Relaxed surfaces of Mo3Mn3B4 (Amm2)

Miller indices refer to the conventional cell with roughly a = 3.1 Å, b = 8.1 Å, c = 8.1 Å. A slab's termination, or an adsorbate's site, needn't be the most stable one. Unless it was free, the lattice is the bulk crystal's, which may come from another functional.

A (100) slab (24 B, 18 Mn and 18 Mo atoms), relaxed in r2SCAN with the first 28 atoms held:
60
Lattice="8.062 0 0 0 8.1293 0 0 0 22.4136" pbc="T T F"
Mn 5.173 0 5.937
Mn 1.142 4.065 5.937
Mo 8.047 0 6.153
Mo 2.644 1.462 6.169
Mo 6.675 2.603 6.169
Mo 4.016 4.065 6.153
Mo 6.675 5.527 6.169
Mo 2.644 6.667 6.169
B 1.708 0 7.581
B 3.588 0 7.605
B 6.586 0.904 7.587
Mn 0.606 2.048 7.592
Mn 4.637 2.016 7.592
B 2.555 3.16 7.587
B 5.74 4.065 7.581
B 7.62 4.065 7.605
B 2.555 4.969 7.587
Mn 0.606 6.081 7.592
Mn 4.637 6.113 7.592
B 6.586 7.225 7.587
Mn 5.215 0 9.173
Mo 8.051 0 9.173
Mo 2.627 1.435 9.173
Mo 6.658 2.629 9.173
Mn 1.184 4.065 9.173
Mo 4.02 4.065 9.173
Mo 6.658 5.5 9.173
Mo 2.627 6.694 9.173
B 1.724 0 10.737
B 3.578 0 10.741
B 6.577 0.891 10.723
Mn 4.641 2.009 10.729
Mn 0.609 2.055 10.729
B 2.546 3.174 10.723
B 5.755 4.065 10.737
B 7.609 4.065 10.741
B 2.546 4.956 10.723
Mn 0.609 6.074 10.729
Mn 4.641 6.12 10.729
B 6.577 7.238 10.723
Mo 0.019 0 12.3
Mn 5.197 0 12.264
Mo 2.615 1.475 12.329
Mo 6.646 2.589 12.329
Mn 1.166 4.065 12.264
Mo 4.05 4.065 12.3
Mo 6.646 5.54 12.329
Mo 2.615 6.654 12.329
B 6.591 0.836 13.745
B 2.56 3.229 13.745
B 2.56 4.901 13.745
B 6.591 7.293 13.745
B 1.752 0 13.791
B 3.507 0 13.755
B 5.783 4.065 13.791
B 7.538 4.065 13.755
Mn 4.643 1.98 14.093
Mn 0.612 2.084 14.093
Mn 0.612 6.045 14.093
Mn 4.643 6.149 14.093

A (100) slab with N added as an adsorbate (24 B, 18 Mn, 18 Mo and 1 N atoms, net moment 0.1 μB), relaxed in r2SCAN with the first 32 atoms held:
61
Lattice="8.062 0 0 0 8.1293 0 0 0 22.4136" pbc="T T F"
Mn 4.646 1.983 5.814
Mn 0.615 2.081 5.814
Mn 0.615 6.048 5.814
Mn 4.646 6.146 5.814
B 1.757 0 6.114
B 5.788 4.065 6.114
B 3.511 0 6.151
B 6.595 0.837 6.161
B 2.564 3.228 6.161
B 7.542 4.065 6.151
B 2.564 4.902 6.161
B 6.595 7.292 6.161
Mo 0.022 0 7.605
Mn 5.201 0 7.638
Mo 2.618 1.473 7.579
Mo 6.649 2.592 7.579
Mn 1.17 4.065 7.638
Mo 4.053 4.065 7.605
Mo 6.649 5.537 7.579
Mo 2.618 6.657 7.579
B 1.717 0 9.173
B 3.591 0 9.173
B 6.58 0.896 9.173
Mn 4.645 2.004 9.173
Mn 0.614 2.06 9.173
B 2.549 3.169 9.173
B 5.748 4.065 9.173
B 7.622 4.065 9.173
B 2.549 4.96 9.173
Mn 0.614 6.069 9.173
Mn 4.645 6.125 9.173
B 6.58 7.234 9.173
Mo 0.002 0.018 10.723
Mo 2.628 1.443 10.721
Mo 6.658 2.62 10.722
Mo 4.035 4.057 10.719
Mo 6.65 5.504 10.723
Mo 2.632 6.693 10.724
Mn 5.214 0.002 10.774
Mn 1.188 4.049 10.761
Mn 0.6 6.089 12.235
B 1.721 0.03 12.318
B 6.585 0.899 12.324
Mn 4.632 2.015 12.327
B 2.557 3.173 12.331
B 5.741 4.05 12.315
B 7.609 4.039 12.289
B 2.593 4.977 12.289
Mn 4.635 6.106 12.301
B 6.56 7.22 12.325
B 3.583 8.119 12.33
Mn 0.619 2.067 12.364
Mo 2.633 1.473 13.734
Mo 6.665 2.584 13.73
Mo 4.03 4.108 13.739
Mo 6.75 5.496 13.749
Mo 0.005 8.053 13.745
Mo 2.527 6.645 13.772
Mn 1.156 4.123 13.964
Mn 5.171 8.097 13.951
N 0.592 6.129 14.341

A (100) slab (24 B, 18 Mn and 18 Mo atoms), relaxed in r2SCAN with the first 32 atoms held:
60
Lattice="8.062 0 0 0 8.1293 0 0 0 22.4136" pbc="T T F"
Mn 4.646 1.983 5.814
Mn 0.615 2.081 5.814
Mn 0.615 6.048 5.814
Mn 4.646 6.146 5.814
B 1.757 0 6.114
B 5.788 4.065 6.114
B 3.511 0 6.151
B 6.595 0.837 6.161
B 2.564 3.228 6.161
B 7.542 4.065 6.151
B 2.564 4.902 6.161
B 6.595 7.292 6.161
Mo 0.022 0 7.605
Mn 5.201 0 7.638
Mo 2.618 1.473 7.579
Mo 6.649 2.592 7.579
Mn 1.17 4.065 7.638
Mo 4.053 4.065 7.605
Mo 6.649 5.537 7.579
Mo 2.618 6.657 7.579
B 1.717 0 9.173
B 3.591 0 9.173
B 6.58 0.896 9.173
Mn 4.645 2.004 9.173
Mn 0.614 2.06 9.173
B 2.549 3.169 9.173
B 5.748 4.065 9.173
B 7.622 4.065 9.173
B 2.549 4.96 9.173
Mn 0.614 6.069 9.173
Mn 4.645 6.125 9.173
B 6.58 7.234 9.173
Mo 0.001 0 10.724
Mo 2.627 1.442 10.721
Mo 6.658 2.623 10.721
Mo 4.032 4.065 10.724
Mo 6.657 5.506 10.721
Mo 2.628 6.687 10.721
Mn 5.215 0 10.763
Mn 1.184 4.065 10.763
B 1.713 0 12.319
B 3.588 0 12.301
B 6.59 0.903 12.32
Mn 0.607 2.047 12.315
Mn 4.639 2.018 12.315
B 2.559 3.161 12.318
B 5.744 4.065 12.32
B 7.619 4.066 12.3
B 2.559 4.969 12.319
Mn 0.608 6.083 12.313
Mn 4.638 6.111 12.317
B 6.591 7.226 12.319
Mo 2.645 1.463 13.733
Mo 6.677 2.603 13.734
Mo 6.676 5.528 13.733
Mo 2.644 6.668 13.734
Mo 8.052 0 13.75
Mo 4.019 4.063 13.75
Mn 5.179 0.001 13.969
Mn 1.147 4.065 13.965
